Relaxed structures from a DFT study of interstitial H in amorphous In-Ga-Zn oxide (In:Ga:Zn = 2:1:1)

They can include metastable forms and reference structures, such as a clean host or a free molecule. Learned potentials proposed many of the starting structures, and made any amorphous part.

A periodic cell (Ga18HIn36O99Zn18, charge +1), relaxed in HSE06:
172
Lattice="12.996 0 0 0 12.996 0 0 0 12.996" pbc="T T T"
O 5.631 2.536 0.035
O 5.974 5.283 0.013
In 0.86 6.759 0.012
O 5.261 8.338 0.115
O 10.379 2.253 0.164
O 3.003 5.983 0.212
Zn 4.155 11.524 0.231
O 10.982 12.5 0.231
In 10.56 6.557 0.449
In 7.308 8.563 0.511
O 8.381 12.612 0.481
O 5.495 12.826 0.794
In 12.037 3.557 0.887
Zn 2.257 4.26 0.982
In 4.812 6.637 1.145
O 9.075 7.767 1.149
Ga 9.765 0.712 1.193
Zn 8.821 3.739 1.203
O 1.042 10.35 1.321
Zn 6.045 3.919 1.416
O 8.154 1.94 1.524
O 0.529 5.036 1.477
In 4.352 1.428 1.557
Ga 2.527 9.014 1.574
O 1.224 0.455 1.692
O 10.438 4.732 1.751
Zn 7.007 12.043 1.827
O 1.131 7.789 1.943
O 6.972 10.165 1.854
O 3.626 10.654 1.983
O 11.518 7.341 2.221
O 2.89 3.04 2.304
O 6.543 7.512 2.352
O 3.802 8.036 2.525
O 7.501 4.386 2.633
O 10.782 10.1 2.648
In 12.719 9.377 2.681
In 1.957 11.837 2.684
O 12.273 2.469 2.779
O 4.89 5.383 2.812
In 5.349 9.407 2.793
O 5.46 2.479 2.921
O 10.1 0.398 2.995
In 9.748 8.279 2.981
In 1.28 2.01 3.187
In 0.15 6.324 3.207
Ga 7.008 6.045 3.356
In 7.427 2.011 3.484
O 6.841 12.944 3.535
Ga 10.113 4.922 3.556
Zn 4.225 3.743 3.7
Zn 10.206 11.519 3.785
O 2.737 0.566 3.879
Ga 10.924 1.819 3.851
O 8.916 6.289 3.902
Zn 3.715 6.543 3.971
O 0.807 10.835 4.004
O 9.663 3.204 4.19
O 11.726 5.261 4.38
O 1.854 6.008 4.408
O 12.908 8.145 4.544
O 5.771 10.165 4.7
O 9.589 8.759 4.945
Ga 6.809 11.767 4.94
O 6.394 6.557 5.072
H 3.66 11.33 5.104
O 1.194 2.805 5.18
O 8.635 11.55 5.231
O 4.136 4.53 5.431
O 3.626 7.892 5.365
O 11.327 11.197 5.449
O 7.402 2.385 5.517
O 11.124 1.251 5.575
Ga 2.742 0.601 5.713
Zn 8.745 7.001 5.784
In 11.494 8.988 5.848
O 3.13 11.657 5.84
In 2.053 4.553 5.92
In 1.612 7.81 5.919
In 0.327 11.487 5.927
In 5.508 8.43 5.956
Ga 11.765 5.543 6.202
Zn 10.188 12.669 6.277
O 1.073 0.35 6.446
Zn 12.795 1.999 6.361
In 9.206 3.216 6.356
Zn 8.87 10.015 6.39
O 5.875 12.459 6.389
In 5.972 5.105 6.505
O 10.675 6.962 6.572
In 5.968 1.557 6.738
O 0.454 6.027 6.733
O 7.53 8.575 6.671
O 0.583 9.521 6.79
O 3.844 1.491 6.875
O 8.177 5.062 6.868
O 11.149 4.01 6.959
In 4.375 11.427 7.516
O 10.436 9.532 7.632
O 4.689 9.358 7.709
O 5.586 3.534 7.776
O 2.345 4.517 7.961
O 5.85 6.759 7.981
O 2.205 7.604 8.024
O 9.459 12.248 7.964
O 9.594 2.376 8.216
O 12.675 11.729 8.179
O 12.656 2.021 8.289
Zn 10.523 7.71 8.346
Ga 7.189 8.012 8.372
O 7.043 1.321 8.484
In 3.611 3.003 8.515
O 2.446 11.884 8.637
Ga 11.246 3.191 8.728
In 1.097 10.155 8.726
In 0.919 0.413 8.826
Zn 8.548 5.313 8.783
In 1.025 6.037 8.814
Ga 3.627 8.362 8.868
In 10.857 11.118 9.027
O 8.767 7.258 9.065
In 8.858 0.738 9.325
O 5.094 11.721 9.402
Zn 6.702 3.043 9.526
O 12.045 7.213 9.509
O 12.663 4.542 9.61
O 7.375 9.298 9.617
Zn 5.811 0.421 9.693
O 2.159 2.007 9.715
Zn 5.393 5.896 9.673
O 10.029 4.654 9.856
O 4.978 2.084 9.986
O 2.707 9.55 9.982
O 7.061 4.903 10.101
O 4.137 4.607 10.348
O 4.366 7.485 10.356
O 12.873 9.992 10.402
Zn 3.353 11.415 10.393
O 11.115 2.517 10.562
Ga 11.393 5.725 10.575
O 10.242 9.705 10.576
O 10.182 12.573 10.555
In 0.666 3.076 10.701
In 6.557 10.766 10.738
Ga 8.748 8.395 10.765
O 0.305 0.195 10.885
O 1.476 6.392 10.89
Ga 11.728 8.54 10.909
O 7.204 12.721 10.92
O 8.173 2.204 10.968
Ga 9.597 3.342 11.293
Ga 2.966 5.515 11.389
O 10.321 7.253 11.421
In 4.037 2.756 11.635
In 11.511 0.85 11.717
O 7.553 7.329 11.722
Ga 4.119 8.719 11.736
O 4.767 10.466 11.692
Ga 7.367 5.533 11.86
O 2.247 3.827 12.006
O 8.098 9.937 12.05
O 2.396 11.659 12.137
In 1.024 10.047 12.171
In 9.568 11.356 12.187
O 11.949 5.344 12.343
O 8.885 4.638 12.456
O 12.644 8.388 12.507
In 1.415 0.505 12.632
In 7.103 1.083 12.589
O 0.097 2.272 12.571
O 2.545 8.679 12.713
O 3.29 1.236 12.798

A periodic cell (Ga18HIn36O99Zn18, charge -1), relaxed in r2SCAN:
172
Lattice="12.996 0 0 0 12.996 0 0 0 12.996" pbc="T T T"
O 3.004 6.527 0.01
O 3.378 1.334 0.063
O 5.297 8.446 0.109
Zn 4.209 11.608 0.173
O 10.981 12.457 0.3
O 10.475 2.182 0.384
In 10.466 6.447 0.397
In 7.322 8.61 0.522
O 8.369 12.563 0.456
O 5.519 12.88 0.849
In 12.123 3.515 1.065
Zn 8.871 3.619 1.09
Zn 6.028 3.85 1.134
In 4.794 6.706 1.124
O 8.996 7.653 1.216
Ga 9.735 0.64 1.264
O 1.059 10.48 1.278
Zn 2.521 4.374 1.403
Ga 2.539 9.085 1.444
O 8.146 1.897 1.541
O 0.628 5.047 1.531
O 10.436 4.686 1.728
O 1.328 0.467 1.915
O 1.136 7.869 1.882
O 3.707 10.681 1.898
Zn 7.012 12.063 1.864
In 4.111 1.183 1.997
O 7.021 10.169 1.955
O 11.539 7.308 2.073
O 4.071 5.244 2.412
O 6.449 7.459 2.351
O 7.44 4.465 2.455
O 3.776 8.118 2.479
O 5.46 2.619 2.566
In 12.773 9.435 2.627
O 10.807 10.116 2.577
O 2.764 2.872 2.699
In 2.105 11.774 2.8
O 12.187 2.412 2.891
In 5.306 9.478 2.855
In 9.86 8.273 2.954
O 10.063 0.29 3.057
In 0.115 6.362 3.187
Ga 7.25 6.107 3.264
In 1.13 1.904 3.528
In 7.339 2.185 3.47
Ga 10.119 4.821 3.547
O 6.872 0.046 3.55
Zn 4.318 3.716 3.708
O 3.405 0.232 3.8
Zn 10.214 11.447 3.819
Ga 10.806 1.75 3.893
O 9.035 6.292 3.87
Zn 3.602 6.563 3.86
O 0.913 10.68 4.001
O 9.505 3.14 4.124
O 11.699 5.235 4.361
O 1.777 6.16 4.434
O 12.841 8.164 4.484
O 5.864 10.142 4.779
O 9.653 8.794 4.92
Ga 6.843 11.8 4.908
O 6.538 6.469 4.974
O 6.41 2.95 5.183
O 0.892 3.165 5.209
O 3.674 7.953 5.242
O 1.056 0.552 5.324
O 4.121 4.778 5.279
O 8.654 11.519 5.25
O 11.395 11.244 5.436
Ga 2.937 0.382 5.624
O 11.069 1.303 5.649
Zn 8.819 7.029 5.75
In 2.088 4.655 5.894
In 1.635 7.878 5.869
In 5.588 8.237 5.907
In 11.556 9.05 5.864
In 0.455 11.57 5.853
H 8.358 1.491 6.001
In 6.101 4.835 6.238
Ga 11.762 5.474 6.196
O 2.773 11.63 6.224
O 5.838 12.529 6.292
Zn 10.165 12.669 6.283
Zn 12.801 2.062 6.353
Zn 8.884 9.993 6.418
In 9.344 2.943 6.475
O 10.649 6.9 6.565
In 5.911 1.634 6.69
O 0.409 6.089 6.719
O 7.622 8.485 6.652
O 3.755 1.558 6.804
O 8.246 4.809 6.828
O 0.589 9.533 6.796
O 11.233 3.916 6.981
In 4.489 11.219 7.264
O 10.478 9.534 7.645
O 4.85 9.194 7.688
O 5.46 3.673 7.887
O 2.286 4.437 7.927
O 5.925 6.666 7.862
O 2.347 7.445 7.913
O 12.75 11.951 8.032
O 9.464 12.186 7.981
O 12.736 1.937 8.255
Zn 10.537 7.69 8.317
O 7.033 1.38 8.427
O 9.751 2.343 8.443
Ga 7.2 7.925 8.356
In 3.494 2.934 8.588
In 1.18 10.44 8.632
Zn 8.552 5.241 8.675
In 1.041 6.004 8.74
Ga 11.42 3.161 8.824
Ga 3.659 8.296 8.824
In 10.986 11.159 9.019
O 2.356 12.239 8.967
O 8.798 7.193 9.052
Zn 5.379 5.403 9.175
O 5.162 11.615 9.176
In 0.866 0.6 9.31
In 8.846 0.684 9.351
Zn 5.76 0.349 9.516
O 12.091 7.256 9.482
O 12.629 4.542 9.57
O 7.43 9.24 9.571
Zn 6.663 2.922 9.689
O 2.773 9.656 9.72
O 10.029 4.743 9.824
O 4.863 1.95 9.949
O 2.069 2.275 10.142
O 7.104 4.815 10.055
O 4.114 4.559 10.293
O 12.836 10.146 10.258
O 4.203 7.418 10.423
Zn 3.456 11.479 10.357
Ga 11.413 5.775 10.536
O 10.256 9.705 10.564
In 6.607 10.747 10.625
O 10.271 12.596 10.572
O 11.184 2.63 10.716
Ga 8.784 8.365 10.743
O 1.467 5.955 10.839
Ga 11.793 8.603 10.844
O 7.197 12.721 10.799
O 8.242 2.153 10.936
Ga 9.547 3.429 11.106
In 0.86 3.735 11.145
O 0.231 12.979 11.234
Ga 3.249 5.759 11.364
O 10.381 7.272 11.425
O 4.807 10.529 11.593
In 4.034 2.734 11.691
O 7.6 7.323 11.734
Ga 4.145 8.765 11.731
Ga 7.303 5.533 11.782
In 11.499 0.947 11.863
O 8.111 9.936 12.028
In 0.978 10.345 12.112
O 2.509 11.841 12.137
In 9.63 11.331 12.17
O 12.07 5.369 12.296
O 2.594 4.055 12.435
O 8.886 4.657 12.411
O 12.796 8.49 12.367
In 7.062 1.006 12.579
O 5.938 2.698 12.552
O 2.554 9.025 12.58
O 0.218 2.396 12.668
In 1.486 0.636 12.817
O 5.872 5.361 12.908
In 0.859 6.765 12.992

A periodic cell (Ga18HIn36O99Zn18, charge -1), relaxed in HSE06:
172
Lattice="12.996 0 0 0 12.996 0 0 0 12.996" pbc="T T T"
In 0.865 6.756 0.015
O 3.344 1.342 0.057
O 5.316 8.421 0.093
Zn 4.182 11.59 0.172
O 10.94 12.462 0.275
O 10.486 2.178 0.415
In 10.494 6.486 0.412
O 8.345 12.586 0.446
In 7.335 8.606 0.518
O 5.485 12.883 0.841
In 12.122 3.524 1.074
Zn 8.89 3.618 1.092
Zn 6.041 3.84 1.139
In 4.798 6.697 1.114
O 9.031 7.7 1.218
Ga 9.722 0.643 1.266
O 1.064 10.463 1.296
Zn 2.506 4.37 1.393
O 0.622 5.061 1.536
Ga 2.547 9.079 1.459
O 8.144 1.904 1.556
O 10.443 4.707 1.723
Zn 6.983 12.071 1.847
O 1.306 0.452 1.916
O 1.147 7.866 1.902
O 6.995 10.172 1.92
O 3.702 10.673 1.913
In 4.101 1.194 1.976
O 11.551 7.305 2.1
O 6.461 7.446 2.33
O 4.049 5.256 2.401
O 7.436 4.462 2.458
O 3.799 8.115 2.472
O 5.445 2.611 2.581
O 10.851 10.102 2.608
O 2.742 2.858 2.676
In 12.805 9.435 2.664
In 5.316 9.468 2.842
In 2.108 11.777 2.795
O 12.202 2.428 2.894
O 10.085 0.299 3.049
In 9.887 8.276 2.964
In 0.125 6.366 3.203
Ga 7.244 6.101 3.267
In 1.129 1.889 3.529
In 7.322 2.171 3.462
Ga 10.126 4.834 3.543
O 6.883 0.031 3.552
Zn 4.277 3.721 3.68
O 3.394 0.243 3.78
Zn 10.258 11.463 3.814
Ga 10.814 1.764 3.888
O 9.025 6.291 3.874
Zn 3.587 6.573 3.854
O 0.936 10.693 4.009
O 9.529 3.157 4.123
O 11.699 5.256 4.366
O 1.774 6.15 4.453
O 12.867 8.168 4.512
O 5.888 10.108 4.756
O 9.694 8.769 4.924
Ga 6.856 11.774 4.897
O 6.476 6.439 4.951
O 6.466 2.916 5.208
O 0.922 3.139 5.214
O 8.665 11.502 5.238
O 1.073 0.535 5.324
O 4.115 4.721 5.287
O 3.666 7.943 5.254
O 11.422 11.244 5.441
Ga 2.948 0.378 5.615
O 11.095 1.296 5.628
Zn 8.854 7.007 5.764
In 2.091 4.64 5.893
In 1.642 7.865 5.898
In 5.582 8.213 5.906
In 11.579 9.067 5.874
In 0.477 11.564 5.861
H 8.419 1.494 5.999
In 6.102 4.807 6.219
Ga 11.77 5.475 6.203
O 2.798 11.64 6.239
O 5.853 12.496 6.283
Zn 10.174 12.675 6.275
Zn 12.798 2.062 6.357
Zn 8.892 9.962 6.381
In 9.342 2.973 6.471
O 10.671 6.897 6.589
O 7.622 8.461 6.632
In 5.915 1.596 6.674
O 0.418 6.069 6.733
O 3.781 1.543 6.799
O 8.248 4.834 6.817
O 0.608 9.54 6.812
O 11.234 3.916 6.979
In 4.502 11.208 7.264
O 10.483 9.545 7.633
O 4.844 9.19 7.672
O 5.47 3.679 7.885
O 2.289 4.413 7.916
O 5.931 6.68 7.86
O 2.353 7.414 7.918
O 9.47 12.222 7.979
O 12.72 11.935 8.052
O 12.716 1.931 8.265
Zn 10.551 7.709 8.329
Ga 7.201 7.938 8.347
O 7.023 1.365 8.408
O 9.723 2.392 8.448
In 3.511 2.937 8.581
Zn 8.555 5.269 8.674
In 1.054 5.971 8.74
In 1.146 10.456 8.661
Ga 11.413 3.167 8.831
Ga 3.648 8.301 8.816
In 10.955 11.17 9.012
O 2.304 12.247 8.991
O 8.798 7.222 9.05
Zn 5.389 5.407 9.165
O 5.135 11.621 9.177
In 0.85 0.621 9.327
In 8.848 0.712 9.33
Zn 5.764 0.348 9.516
O 12.091 7.262 9.504
O 12.626 4.532 9.591
O 7.407 9.243 9.575
Zn 6.65 2.928 9.655
O 2.758 9.66 9.687
O 10.032 4.772 9.828
O 4.859 1.952 9.947
O 2.076 2.291 10.121
O 7.111 4.822 10.052
O 4.124 4.562 10.289
O 12.854 10.15 10.313
O 4.187 7.429 10.416
Zn 3.427 11.469 10.355
O 10.262 9.713 10.547
Ga 11.419 5.785 10.553
In 6.583 10.744 10.622
O 10.243 12.61 10.562
O 11.133 2.628 10.716
Ga 8.783 8.376 10.741
O 1.472 5.925 10.827
O 7.176 12.708 10.805
O 8.21 2.151 10.912
Ga 11.795 8.61 10.861
Ga 9.504 3.444 11.068
In 0.885 3.733 11.141
O 0.208 0.058 11.243
Ga 3.25 5.753 11.356
O 10.379 7.295 11.442
O 4.794 10.518 11.587
In 4.028 2.726 11.684
O 7.619 7.323 11.743
Ga 4.151 8.751 11.738
Ga 7.302 5.536 11.783
In 11.465 0.966 11.866
O 8.109 9.943 12.015
In 0.986 10.313 12.143
In 9.592 11.36 12.145
O 2.471 11.84 12.144
O 12.067 5.409 12.312
O 2.613 4.057 12.427
O 8.86 4.63 12.4
O 12.812 8.463 12.376
In 7.043 1.001 12.562
O 5.907 2.668 12.579
O 2.576 9.034 12.599
O 0.215 2.437 12.668
In 1.459 0.645 12.827
O 5.877 5.353 12.91
O 3.003 6.535 12.988

A periodic cell (Ga18HIn36O99Zn18, charge -1), relaxed in r2SCAN:
172
Lattice="12.996 0 0 0 12.996 0 0 0 12.996" pbc="T T T"
O 5.26 8.371 0.038
In 1.322 0.263 0.1
O 10.35 2.361 0.107
O 2.959 6.096 0.134
Zn 4.205 11.577 0.132
O 3.12 1.211 0.153
In 10.489 6.482 0.391
In 7.297 8.586 0.441
O 10.728 12.613 0.404
O 8.198 12.705 0.427
O 5.465 12.879 0.788
In 12.082 3.539 0.933
In 4.803 6.657 1.056
Ga 9.564 0.839 1.193
Zn 8.723 3.873 1.204
O 8.999 7.698 1.159
Zn 2.459 4.432 1.322
O 1.194 10.429 1.316
Zn 5.907 3.9 1.373
Ga 2.554 9.056 1.422
O 8.093 2.069 1.505
O 0.572 5.019 1.507
O 10.427 4.734 1.747
O 1.135 7.819 1.834
Zn 6.937 12.023 1.783
In 4.235 1.273 1.905
O 7.059 10.143 1.859
O 3.783 10.65 1.882
O 11.521 7.365 2.082
O 1.135 0.286 2.157
O 6.445 7.479 2.325
O 3.786 8.071 2.421
O 4.244 5.213 2.456
O 2.757 2.923 2.554
O 7.389 4.517 2.569
In 12.796 9.449 2.597
O 10.837 10.196 2.568
O 12.146 2.43 2.78
In 5.357 9.424 2.773
O 5.49 2.577 2.92
In 9.826 8.373 2.893
In 2.254 11.719 2.925
O 9.857 0.47 3.037
In 0.13 6.36 3.147
Ga 7.191 6.163 3.336
In 1.115 1.94 3.432
In 7.432 2.007 3.496
O 6.813 12.949 3.483
Ga 10.136 4.939 3.551
O 3.443 0.347 3.724
Zn 10.192 11.578 3.747
Ga 10.785 1.845 3.843
Zn 4.163 3.715 3.759
Zn 3.636 6.591 3.805
O 9 6.373 3.884
O 0.968 10.605 4.01
O 9.557 3.266 4.154
O 11.726 5.288 4.358
O 1.829 6.127 4.392
O 12.858 8.148 4.446
O 5.911 10.123 4.669
O 9.643 8.883 4.867
Ga 6.811 11.785 4.902
O 6.418 6.521 5.002
O 0.899 3.233 5.09
O 3.675 7.921 5.225
O 8.643 11.603 5.248
O 1.03 0.63 5.315
O 11.418 11.327 5.344
O 4.178 4.598 5.423
Ga 2.931 0.481 5.524
O 7.385 2.387 5.533
O 10.935 1.403 5.623
Zn 8.858 7.136 5.732
In 1.634 7.888 5.815
In 11.56 9.108 5.782
In 0.494 11.596 5.793
In 2.081 4.677 5.919
In 5.559 8.385 5.885
O 2.776 11.683 5.974
Zn 12.762 2.133 6.204
Ga 11.781 5.554 6.183
O 5.8 12.502 6.291
Zn 10.263 12.674 6.301
In 9.258 3.114 6.386
Zn 8.891 10.063 6.393
In 6.046 5.056 6.474
O 10.69 7.001 6.502
O 7.62 8.527 6.618
In 5.905 1.59 6.732
O 0.445 6.095 6.715
O 0.573 9.54 6.712
O 3.762 1.557 6.783
O 8.193 4.951 6.901
O 11.142 4.055 6.992
In 4.287 11.407 7.337
O 4.745 9.361 7.592
O 10.485 9.569 7.579
O 5.562 3.53 7.813
O 5.874 6.728 7.921
O 2.285 7.577 7.904
O 12.789 11.93 7.935
O 2.346 4.547 7.952
O 9.539 12.215 7.986
O 12.779 2.073 8.087
O 9.708 2.301 8.264
Zn 10.561 7.732 8.277
Ga 7.25 7.924 8.313
O 7.071 1.36 8.45
In 3.618 3.086 8.604
In 1.168 10.298 8.572
Ga 11.344 3.164 8.74
O 2.442 12.103 8.71
Zn 8.607 5.218 8.788
In 1.04 6.069 8.775
Ga 3.67 8.386 8.754
In 0.939 0.556 8.905
O 8.832 7.185 9.019
In 11.01 11.112 9.028
O 5.134 11.688 9.211
In 8.869 0.702 9.358
O 12.06 7.175 9.443
O 7.457 9.262 9.503
Zn 5.792 0.396 9.562
Zn 6.698 3.03 9.59
O 12.691 4.507 9.596
Zn 5.357 5.898 9.644
O 2.752 9.642 9.787
O 2.209 2.128 9.92
O 10.059 4.573 9.903
O 4.987 2.028 10.068
O 7.049 4.913 10.07
O 12.763 10.04 10.073
O 4.449 7.575 10.246
O 4.109 4.592 10.312
Zn 3.433 11.478 10.328
H 0.124 0.682 10.472
Ga 11.415 5.701 10.544
O 10.227 9.65 10.511
O 11.28 2.456 10.602
In 6.601 10.752 10.563
O 10.248 12.54 10.58
Ga 8.794 8.378 10.695
O 1.486 6.349 10.832
Ga 11.754 8.557 10.794
O 7.234 12.723 10.797
In 0.603 3.127 10.911
O 8.207 2.223 10.978
Ga 9.706 3.264 11.398
Ga 2.928 5.406 11.411
O 10.377 7.215 11.389
Ga 4.126 8.769 11.644
O 4.85 10.49 11.584
In 3.811 2.499 11.7
O 7.584 7.344 11.66
In 11.592 0.71 11.817
Ga 7.386 5.539 11.814
O 8.085 9.958 11.989
In 0.938 10.286 12.103
O 2.572 11.748 12.052
O 12.933 12.099 12.133
O 2.221 3.817 12.183
In 9.479 11.428 12.233
O 12.021 5.307 12.317
O 8.935 4.715 12.446
O 12.716 8.511 12.351
In 6.933 1.12 12.51
O 2.523 8.805 12.553
O 0.11 2.08 12.696
In 0.853 6.812 12.924
O 5.518 2.567 12.968
O 6.017 5.311 12.989

A periodic cell (Ga18HIn36O99Zn18, charge -1), relaxed in HSE06:
172
Lattice="12.996 0 0 0 12.996 0 0 0 12.996" pbc="T T T"
O 5.278 8.341 0.016
In 1.343 0.316 0.083
O 3.129 1.266 0.134
O 10.348 2.375 0.127
O 2.957 6.131 0.112
Zn 4.197 11.564 0.129
In 10.495 6.499 0.402
In 7.307 8.586 0.427
O 10.652 12.625 0.366
O 8.146 12.761 0.459
O 5.414 12.908 0.794
In 12.077 3.558 0.938
In 4.806 6.652 1.058
Ga 9.555 0.868 1.209
Zn 8.733 3.891 1.236
O 9.012 7.727 1.167
Zn 5.937 3.871 1.337
Zn 2.454 4.449 1.341
O 1.194 10.424 1.332
Ga 2.554 9.058 1.407
O 0.57 5.03 1.519
O 8.115 2.095 1.574
O 10.432 4.757 1.76
O 1.135 7.823 1.832
O 7.01 10.159 1.797
Zn 6.875 12.043 1.788
In 4.165 1.267 1.928
O 3.776 10.645 1.881
O 1.221 0.324 2.14
O 11.528 7.359 2.088
O 6.441 7.485 2.324
O 4.171 5.232 2.444
O 3.792 8.082 2.397
O 2.74 2.913 2.581
O 7.365 4.54 2.569
In 12.827 9.459 2.627
O 10.882 10.192 2.581
O 12.149 2.438 2.778
In 5.358 9.422 2.753
O 5.469 2.574 2.87
In 9.863 8.387 2.881
In 2.26 11.72 2.915
O 9.902 0.471 3.03
In 0.136 6.372 3.152
Ga 7.183 6.176 3.346
In 1.096 1.949 3.447
In 7.378 1.982 3.503
O 6.807 12.934 3.503
Ga 10.147 4.963 3.564
O 3.48 0.298 3.738
Zn 4.174 3.737 3.74
Zn 10.239 11.591 3.741
Ga 10.781 1.866 3.846
Zn 3.593 6.628 3.787
O 8.992 6.382 3.889
O 0.979 10.641 4.015
O 9.585 3.298 4.186
O 11.731 5.324 4.369
O 1.814 6.13 4.415
O 12.885 8.168 4.457
O 5.93 10.1 4.643
O 9.685 8.889 4.847
Ga 6.818 11.767 4.912
O 6.379 6.507 5
O 0.898 3.229 5.107
O 3.66 7.948 5.215
O 8.65 11.593 5.243
O 1.056 0.625 5.302
O 11.446 11.331 5.346
O 4.175 4.568 5.433
Ga 2.95 0.465 5.526
O 7.396 2.34 5.525
O 10.951 1.403 5.612
Zn 8.903 7.179 5.711
In 1.641 7.876 5.848
In 11.588 9.123 5.781
In 0.514 11.602 5.804
In 2.084 4.669 5.918
In 5.553 8.377 5.861
O 2.78 11.686 6.023
Zn 12.76 2.13 6.217
Ga 11.784 5.557 6.198
O 5.814 12.475 6.307
Zn 10.283 12.674 6.299
In 9.256 3.126 6.383
Zn 8.907 10.052 6.371
In 6.031 5.052 6.485
O 10.704 7.009 6.513
O 7.622 8.515 6.598
In 5.925 1.568 6.743
O 0.446 6.084 6.733
O 0.597 9.542 6.731
O 3.794 1.539 6.772
O 8.159 4.899 6.924
O 11.134 4.067 7.009
In 4.303 11.385 7.345
O 10.502 9.578 7.545
O 4.754 9.344 7.572
O 5.557 3.508 7.808
O 2.331 4.506 7.942
O 5.876 6.71 7.921
O 2.322 7.506 7.891
O 12.777 11.938 7.937
O 9.56 12.228 7.988
O 12.767 2.062 8.099
O 9.708 2.308 8.248
Zn 10.566 7.754 8.287
Ga 7.252 7.904 8.288
O 7.082 1.337 8.458
In 3.617 3.065 8.587
In 1.149 10.339 8.585
Ga 3.668 8.375 8.734
O 2.412 12.128 8.74
Ga 11.339 3.158 8.754
Zn 8.607 5.204 8.801
In 1.047 6.037 8.777
In 0.92 0.563 8.928
O 8.828 7.172 9.001
In 10.999 11.099 9.021
O 5.122 11.68 9.215
In 8.9 0.715 9.339
O 12.062 7.159 9.453
O 7.423 9.221 9.503
Zn 5.822 0.373 9.571
Zn 6.678 3.018 9.591
O 12.689 4.485 9.626
Zn 5.352 5.894 9.65
O 2.747 9.645 9.724
O 2.208 2.145 9.917
O 10.065 4.563 9.923
O 4.973 1.999 10.05
O 7.041 4.901 10.084
O 12.764 10.068 10.097
O 4.435 7.578 10.238
O 4.098 4.587 10.31
Zn 3.411 11.463 10.329
O 10.231 9.566 10.388
H 0.15 0.69 10.509
In 6.574 10.711 10.542
O 11.243 2.42 10.603
Ga 11.416 5.695 10.563
O 10.241 12.524 10.571
Ga 8.797 8.353 10.674
O 1.476 6.329 10.826
Ga 11.767 8.55 10.784
O 7.242 12.665 10.824
In 0.625 3.131 10.922
O 8.211 2.184 10.969
Ga 9.693 3.245 11.409
Ga 2.924 5.409 11.41
O 10.39 7.204 11.407
Ga 4.127 8.751 11.648
O 4.84 10.473 11.578
In 3.829 2.529 11.677
O 7.613 7.33 11.674
In 11.581 0.705 11.827
Ga 7.383 5.529 11.822
O 8.103 9.951 11.957
In 0.91 10.318 12.137
O 2.559 11.762 12.058
O 2.237 3.825 12.19
In 9.347 11.526 12.205
O 12.933 12.138 12.2
O 12.021 5.318 12.34
O 12.732 8.515 12.337
In 6.902 1.107 12.48
O 8.914 4.686 12.453
O 2.522 8.841 12.542
O 0.095 2.106 12.689
O 5.569 2.595 12.878
In 0.856 6.821 12.921
O 6.01 5.317 12.993
